Relaxed surfaces of CuBe (Pm-3m)

Miller indices refer to the conventional cell with roughly a = 2.7 Å. A slab's termination, or an adsorbate's site, needn't be the most stable one. Unless it was free, the lattice is the bulk crystal's, which may come from another functional.

A (110) slab (5 Be and 5 Cu atoms), relaxed in r2SCAN:
10
Lattice="2.673 0 0 0 3.7802 0 0 0 21.7005" pbc="T T F"
Cu 0 0 7.11
Be 1.337 1.89 7.126
Be 1.337 0 8.942
Cu 0 1.89 8.995
Cu 0 0 10.85
Be 1.337 1.89 10.85
Cu 0 1.89 12.705
Be 1.337 0 12.759
Cu 0 0 14.591
Be 1.337 1.89 14.574

A (110) slab with H2O added as an adsorbate (20 Be, 20 Cu, 2 H and 1 O atoms), relaxed in r2SCAN with the first 24 atoms held:
43
Lattice="5.3461 3.7802 0 -5.3461 3.7802 0 0 0 21.7005" pbc="T T F"
Cu 0 0 5.86
Be -1.337 1.89 5.876
Be 1.337 1.89 5.876
Cu -2.673 3.78 5.86
Cu 0 3.78 5.86
Cu 2.673 3.78 5.86
Be -1.337 5.67 5.876
Be 1.337 5.67 5.876
Cu -2.673 1.89 7.745
Cu 0 1.89 7.745
Cu 2.673 1.89 7.745
Be -4.01 3.78 7.692
Be -1.337 3.78 7.692
Be 1.337 3.78 7.692
Be 4.01 3.78 7.692
Cu 0 5.67 7.745
Cu 0 0 9.6
Be -1.337 1.89 9.6
Be 1.337 1.89 9.6
Cu -2.673 3.78 9.6
Cu 0 3.78 9.6
Cu 2.673 3.78 9.6
Be -1.337 5.67 9.6
Be 1.337 5.67 9.6
Cu 2.663 1.887 11.44
Cu 0.023 5.668 11.439
Cu -2.636 1.888 11.546
Cu -0.049 1.888 11.533
Be 4.007 3.743 11.497
Be -4.006 3.784 11.473
Be -1.339 3.813 11.496
Be 1.339 3.772 11.474
Be 1.374 1.885 13.313
Cu -2.688 3.798 13.318
Cu 0.016 3.796 13.3
Cu 2.657 3.753 13.316
Be -1.327 5.666 13.32
Be 1.295 5.666 13.35
Cu 0.017 7.536 13.298
Be -1.359 1.885 13.663
O -1.225 1.88 15.41
H -0.689 1.104 15.646
H -0.708 2.665 15.656

A (110) slab with H2O added as an adsorbate (20 Be, 20 Cu, 2 H and 1 O atoms), relaxed in r2SCAN with the first 24 atoms held:
43
Lattice="5.3461 3.7802 0 -5.3461 3.7802 0 0 0 21.7005" pbc="T T F"
Cu 0 0 5.86
Be -1.337 1.89 5.876
Be 1.337 1.89 5.876
Cu -2.673 3.78 5.86
Cu 0 3.78 5.86
Cu 2.673 3.78 5.86
Be -1.337 5.67 5.876
Be 1.337 5.67 5.876
Cu -2.673 1.89 7.745
Cu 0 1.89 7.745
Cu 2.673 1.89 7.745
Be -4.01 3.78 7.692
Be -1.337 3.78 7.692
Be 1.337 3.78 7.692
Be 4.01 3.78 7.692
Cu 0 5.67 7.745
Cu 0 0 9.6
Be -1.337 1.89 9.6
Be 1.337 1.89 9.6
Cu -2.673 3.78 9.6
Cu 0 3.78 9.6
Cu 2.673 3.78 9.6
Be -1.337 5.67 9.6
Be 1.337 5.67 9.6
Cu -2.671 1.891 11.428
Cu -2.671 5.669 11.428
Cu -0.002 1.894 11.472
Be -1.331 3.78 11.515
Be 1.334 3.78 11.518
Cu -0.002 5.667 11.472
Be -4.04 3.78 11.583
Be 4.038 3.78 11.596
Be -1.378 1.914 13.298
Be 1.377 1.914 13.281
Be -1.378 5.646 13.298
Be 1.377 5.647 13.281
Cu -2.651 3.78 13.356
Cu 0 3.78 13.368
Cu 2.649 3.78 13.37
Cu 5.34 3.78 13.505
O -5.221 3.78 15.765
H 0.695 0.764 15.925
H 0.695 6.796 15.925

A (110) slab with NH3 added as an adsorbate (20 Be, 20 Cu, 3 H and 1 N atoms), relaxed in r2SCAN with the first 24 atoms held:
44
Lattice="5.3461 3.7802 0 -5.3461 3.7802 0 0 0 21.7005" pbc="T T F"
Cu 0 0 5.86
Be -1.337 1.89 5.876
Be 1.337 1.89 5.876
Cu -2.673 3.78 5.86
Cu 0 3.78 5.86
Cu 2.673 3.78 5.86
Be -1.337 5.67 5.876
Be 1.337 5.67 5.876
Cu -2.673 1.89 7.745
Cu 0 1.89 7.745
Cu 2.673 1.89 7.745
Be -4.01 3.78 7.692
Be -1.337 3.78 7.692
Be 1.337 3.78 7.692
Be 4.01 3.78 7.692
Cu 0 5.67 7.745
Cu 0 0 9.6
Be -1.337 1.89 9.6
Be 1.337 1.89 9.6
Cu -2.673 3.78 9.6
Cu 0 3.78 9.6
Cu 2.673 3.78 9.6
Be -1.337 5.67 9.6
Be 1.337 5.67 9.6
Cu -2.652 1.89 11.435
Cu -0.021 5.67 11.435
Cu 0.046 1.891 11.548
Cu 2.627 1.891 11.548
Be -4.01 3.741 11.503
Be -1.337 3.78 11.468
Be 1.337 3.819 11.507
Be 4.01 3.78 11.468
Be -1.381 1.892 13.333
Cu -2.65 3.758 13.307
Cu -0.028 3.803 13.309
Cu 2.701 3.803 13.309
Be -1.292 5.672 13.333
Be 1.337 5.67 13.306
Cu -0.023 7.538 13.307
Be 1.337 1.891 13.673
N 1.338 1.882 15.461
H 0.519 1.39 15.81
H 1.327 2.831 15.827
H -3.178 5.19 15.809

A (110) slab with NH3 added as an adsorbate (20 Be, 20 Cu, 3 H and 1 N atoms), relaxed in r2SCAN with the first 24 atoms held:
44
Lattice="5.3461 3.7802 0 -5.3461 3.7802 0 0 0 21.7005" pbc="T T F"
Cu 0 0 5.86
Be -1.337 1.89 5.876
Be 1.337 1.89 5.876
Cu -2.673 3.78 5.86
Cu 0 3.78 5.86
Cu 2.673 3.78 5.86
Be -1.337 5.67 5.876
Be 1.337 5.67 5.876
Cu -2.673 1.89 7.745
Cu 0 1.89 7.745
Cu 2.673 1.89 7.745
Be -4.01 3.78 7.692
Be -1.337 3.78 7.692
Be 1.337 3.78 7.692
Be 4.01 3.78 7.692
Cu 0 5.67 7.745
Cu 0 0 9.6
Be -1.337 1.89 9.6
Be 1.337 1.89 9.6
Cu -2.673 3.78 9.6
Cu 0 3.78 9.6
Cu 2.673 3.78 9.6
Be -1.337 5.67 9.6
Be 1.337 5.67 9.6
Cu -2.672 1.891 11.421
Cu 2.672 1.891 11.421
Cu 0 1.892 11.484
Be -1.33 3.781 11.508
Be 1.33 3.781 11.508
Cu 0 5.67 11.485
Be -4.049 3.78 11.608
Be 4.049 3.78 11.608
Be -1.39 1.919 13.285
Be 1.39 1.919 13.285
Be -1.394 5.645 13.285
Be 1.394 5.645 13.285
Cu -2.636 3.782 13.364
Cu 0 3.783 13.368
Cu 2.636 3.782 13.364
Cu 0 0.001 13.555
N 0 7.535 15.646
H -4.521 4.222 16.006
H 4.521 4.222 16.006
H 0 6.578 15.979
